Relaxed point defects in BiAsTe3 (P21/m)

Each is one defect in a periodic cell, named by the atoms that it adds and removes. Nearby atoms may have rearranged, and its site needn't be the most stable one. Unless it was free, the lattice is the bulk crystal's, which may come from another functional.

Cr in place of one As atom (As9Bi10CrTe30, charge +3, atomic moments summing to 1.3 μB), loosely relaxed in r2SCAN+rVV10:
50
Lattice="-7.1657 8.3543 -0.0793 -2.0278 0 10.9496 7.1657 12.5315 0.0793" pbc="T T T"
Te -1.944 5.184 0.26
Te -1.973 9.387 0.321
Te 5.29 9.451 0.329
Te -1.992 13.613 0.281
Te 5.232 13.574 0.283
Bi -6.431 9.403 1.444
Bi 0.731 5.221 1.587
Bi 0.707 9.411 1.591
Bi 0.689 13.549 1.596
Bi 0.821 17.723 1.583
Te -3.915 5.223 3.778
Te -0.399 7.279 3.816
Te -0.446 11.459 3.836
Te -3.965 13.597 3.812
Te 3.239 13.559 3.827
Te -0.378 15.708 3.801
Te -4.128 9.422 3.93
Te 3.228 9.406 3.879
Te -0.275 2.981 4.015
Te -0.276 19.986 3.981
As -2.884 3.127 5.448
Cr -6.345 9.373 5.405
As 0.98 13.552 5.425
As 0.946 5.273 5.472
As -2.935 7.353 5.482
As 0.945 9.473 5.45
As -3.024 11.45 5.524
As 4.258 11.483 5.537
As -2.945 15.671 5.501
As 0.992 17.715 5.455
Te -1.478 1.056 7.028
Te -5.303 7.453 6.956
Te -5.358 11.335 7.003
Te -1.618 5.238 7.142
Te 1.974 15.668 7.13
Te 1.964 7.3 7.165
Te -1.617 9.408 7.192
Te 1.985 11.503 7.151
Te -1.605 13.527 7.181
Te -1.568 17.72 7.176
Bi -2.747 3.169 9.292
Bi -2.881 7.319 9.317
Bi -2.914 11.481 9.329
Bi -2.77 15.64 9.303
Bi 4.471 11.457 9.374
Te -7.195 7.318 10.601
Te -7.233 11.477 10.585
Te -0.167 11.464 10.624
Te -0.166 7.279 10.672
Te -0.087 15.618 10.694

Cr in place of one As atom (As9Bi10CrTe30, charge +1, atomic moments summing to 2 μB), loosely relaxed in r2SCAN+rVV10:
50
Lattice="-7.1657 8.3543 -0.0793 -2.0278 0 10.9496 7.1657 12.5315 0.0793" pbc="T T T"
Te -1.949 5.181 0.247
Te -1.98 9.406 0.311
Te 5.259 9.441 0.335
Te -1.99 13.616 0.266
Te 5.253 13.575 0.327
Bi -6.398 9.39 1.485
Bi 0.723 5.228 1.578
Bi 0.708 9.402 1.593
Bi 0.683 13.571 1.602
Bi 0.811 17.726 1.601
Te -3.929 5.261 3.769
Te -0.402 7.255 3.79
Te -0.433 11.458 3.816
Te -3.977 13.571 3.815
Te 3.216 13.567 3.834
Te -0.375 15.682 3.779
Te -0.304 3.043 3.937
Te -4.061 9.419 3.883
Te 3.21 9.41 3.855
Te -0.311 19.918 3.9
Cr -6.327 9.387 5.427
As 0.955 9.476 5.45
As 0.964 13.565 5.432
As -2.886 3.112 5.455
As 0.923 5.254 5.464
As -2.94 7.337 5.461
As -3.003 11.455 5.539
As 4.265 11.474 5.518
As -2.967 15.662 5.492
As 0.992 17.728 5.459
Te -1.553 1.05 7.042
Te -5.249 7.372 7.015
Te -5.294 11.407 7.071
Te 1.985 11.489 7.134
Te -1.622 5.236 7.16
Te 1.965 7.311 7.178
Te -1.62 9.406 7.197
Te -1.637 13.561 7.193
Te 1.989 15.645 7.156
Te -1.577 17.748 7.172
Bi -2.75 3.151 9.303
Bi -2.867 7.323 9.315
Bi -2.868 11.489 9.325
Bi -2.774 15.667 9.302
Bi 4.439 11.453 9.403
Te -7.205 7.304 10.582
Te -7.222 11.465 10.592
Te -0.151 7.286 10.653
Te -0.148 11.474 10.653
Te -0.082 15.629 10.694

Cr in place of one As atom (As9Bi10CrTe30, charge -1, atomic moments summing to 3.3 μB), relaxed in r2SCAN+rVV10:
50
Lattice="-7.1657 8.3543 -0.0793 -2.0278 0 10.9496 7.1657 12.5315 0.0793" pbc="T T T"
Te -1.928 5.181 0.277
Te -1.989 9.368 0.29
Te 5.237 9.442 0.328
Te -1.971 13.606 0.288
Te 5.241 13.586 0.369
Bi -6.414 9.416 1.505
Bi 0.764 5.231 1.61
Bi 0.737 9.38 1.571
Bi 0.735 13.54 1.63
Bi 0.761 17.736 1.629
Te -0.364 3.146 3.815
Te -3.952 5.285 3.781
Te -0.382 7.286 3.778
Te -0.41 11.45 3.783
Te -3.952 13.554 3.82
Te 3.216 13.571 3.834
Te -0.373 15.66 3.775
Te -4.038 9.433 3.923
Te 3.222 9.374 3.856
Te -0.341 19.871 3.894
Cr -6.379 9.426 5.421
As 0.966 9.439 5.407
As 1.014 13.597 5.444
As -2.891 3.193 5.474
As 0.919 5.204 5.453
As -2.968 7.407 5.487
As -2.991 11.417 5.549
As 4.261 11.455 5.522
As -2.97 15.574 5.513
As 0.969 17.792 5.453
Te -1.573 1.06 7.031
Te -5.243 7.352 7.054
Te -5.277 11.424 7.075
Te 1.969 11.488 7.122
Te 1.983 15.65 7.149
Te -1.596 5.179 7.155
Te 1.949 7.292 7.16
Te -1.632 9.401 7.188
Te -1.602 13.583 7.232
Te -1.592 17.77 7.178
Bi -2.766 3.145 9.308
Bi -2.907 7.281 9.296
Bi -2.877 11.499 9.331
Bi -2.767 15.645 9.309
Bi 4.436 11.468 9.388
Te -7.216 7.3 10.574
Te -0.105 7.267 10.624
Te -7.225 11.474 10.586
Te -0.116 11.483 10.626
Te -0.084 15.649 10.697

Cr in place of one As atom (As9Bi10CrTe30, charge -3, atomic moments summing to 3.3 μB), relaxed in r2SCAN+rVV10:
50
Lattice="-7.1657 8.3543 -0.0793 -2.0278 0 10.9496 7.1657 12.5315 0.0793" pbc="T T T"
Te -1.906 5.149 0.255
Te -2.003 9.371 0.259
Te 5.234 9.477 0.296
Te -1.949 13.61 0.297
Te 5.227 13.598 0.396
Bi -6.462 9.423 1.516
Bi 0.894 5.172 1.641
Bi 0.768 9.394 1.576
Bi 0.787 13.553 1.602
Bi 0.727 17.775 1.679
Te -3.958 5.278 3.774
Te -0.35 7.299 3.781
Te 3.193 9.341 3.806
Te -0.396 11.412 3.77
Te -3.941 13.548 3.795
Te 3.243 13.624 3.822
Te -0.368 15.648 3.753
Te -0.399 19.927 3.796
Te -0.366 3.114 3.857
Te -4.064 9.413 3.943
As 0.9 5.233 5.387
Cr -6.397 9.382 5.419
As 0.988 9.442 5.358
As 4.238 11.487 5.449
As 1.048 13.625 5.408
As 0.937 17.728 5.416
As -2.975 7.397 5.518
As -2.828 3.269 5.556
As -3.016 11.361 5.563
As -2.929 15.428 5.68
Te -1.568 0.981 7
Te -5.292 7.329 7.032
Te -5.289 11.431 7.078
Te 1.994 11.52 7.101
Te 1.953 15.689 7.141
Te -1.6 5.189 7.157
Te 1.977 7.27 7.199
Te -1.668 9.401 7.185
Te -1.584 17.839 7.192
Te -1.596 13.607 7.264
Bi -2.826 3.125 9.321
Bi -2.941 7.261 9.329
Bi -2.944 11.497 9.32
Bi -2.768 15.704 9.331
Bi 4.531 11.498 9.368
Te -7.209 7.308 10.614
Te -0.128 7.265 10.634
Te -7.23 11.491 10.595
Te -0.128 11.471 10.605
Te -0.073 15.681 10.73

Cr in place of one As atom (As9Bi10CrTe30, charge -2, atomic moments summing to 2.7 μB), loosely relaxed in r2SCAN+rVV10:
50
Lattice="-7.1657 8.3543 -0.0793 -2.0278 0 10.9496 7.1657 12.5315 0.0793" pbc="T T T"
Te -1.94 5.158 0.259
Te -1.995 9.355 0.295
Te 5.248 9.468 0.314
Te -1.979 13.618 0.282
Te 5.229 13.595 0.404
Bi -6.433 9.432 1.514
Bi 0.864 5.173 1.627
Bi 0.747 9.357 1.587
Bi 0.735 13.539 1.643
Bi 0.763 17.734 1.642
Te -0.396 3.135 3.816
Te -3.954 5.294 3.782
Te -0.374 7.28 3.787
Te 3.223 9.344 3.848
Te -0.407 11.404 3.765
Te -3.942 13.568 3.797
Te 3.216 13.585 3.817
Te -0.372 15.652 3.76
Te -4.033 9.438 3.918
Te -0.346 19.894 3.882
As 0.898 5.22 5.402
Cr -6.392 9.439 5.404
As 0.983 9.448 5.381
As 1.047 13.63 5.432
As 0.954 17.798 5.44
As -2.879 3.261 5.506
As -2.959 7.437 5.505
As -2.989 11.408 5.544
As 4.256 11.457 5.503
As -2.964 15.491 5.603
Te -1.571 1.033 7.005
Te -5.271 7.365 7.027
Te -5.283 11.424 7.048
Te -1.608 5.166 7.146
Te 1.986 11.504 7.113
Te 1.962 7.267 7.185
Te -1.646 9.408 7.169
Te 1.957 15.668 7.156
Te -1.565 17.83 7.217
Te -1.608 13.585 7.25
Bi -2.826 3.133 9.315
Bi -2.943 7.252 9.313
Bi -2.899 11.493 9.338
Bi -2.769 15.683 9.306
Bi 4.51 11.5 9.375
Te -0.123 7.24 10.617
Te -7.192 7.305 10.599
Te -7.221 11.468 10.584
Te -0.134 11.456 10.621
Te -0.079 15.648 10.719

Cr in place of one As atom (As9Bi10CrTe30, atomic moments summing to 2.6 μB), loosely relaxed in r2SCAN+rVV10:
50
Lattice="-7.1657 8.3543 -0.0793 -2.0278 0 10.9496 7.1657 12.5315 0.0793" pbc="T T T"
Te -1.946 5.183 0.253
Te -1.972 9.391 0.315
Te 5.243 9.453 0.346
Te -1.974 13.617 0.294
Te 5.255 13.582 0.354
Bi -6.386 9.384 1.48
Bi 0.73 5.234 1.581
Bi 0.722 9.403 1.6
Bi 0.714 13.559 1.604
Bi 0.792 17.732 1.613
Te -3.931 5.258 3.767
Te -0.39 7.265 3.792
Te -0.421 11.46 3.805
Te -3.977 13.568 3.81
Te 3.218 13.575 3.839
Te -0.377 15.676 3.776
Te -0.317 3.043 3.915
Te -4.048 9.419 3.89
Te 3.216 9.402 3.856
Te -0.333 19.922 3.895
Cr -6.337 9.391 5.432
As 0.957 9.458 5.441
As 0.975 13.586 5.432
As -2.892 3.136 5.47
As 0.924 5.215 5.459
As -2.949 7.362 5.456
As -3 11.426 5.525
As 4.256 11.472 5.526
As -2.964 15.645 5.502
As 0.981 17.755 5.45
Te -1.557 1.049 7.047
Te -5.252 7.383 7.027
Te -5.279 11.391 7.074
Te 1.97 11.499 7.134
Te 1.977 15.646 7.147
Te -1.626 5.216 7.164
Te 1.956 7.307 7.165
Te -1.617 9.404 7.193
Te -1.635 13.58 7.21
Te -1.587 17.75 7.166
Bi -2.747 3.151 9.305
Bi -2.861 7.317 9.309
Bi -2.869 11.499 9.325
Bi -2.778 15.664 9.301
Bi 4.423 11.457 9.403
Te -7.212 7.285 10.566
Te -0.139 7.286 10.643
Te -7.223 11.472 10.583
Te -0.14 11.462 10.63
Te -0.086 15.648 10.696
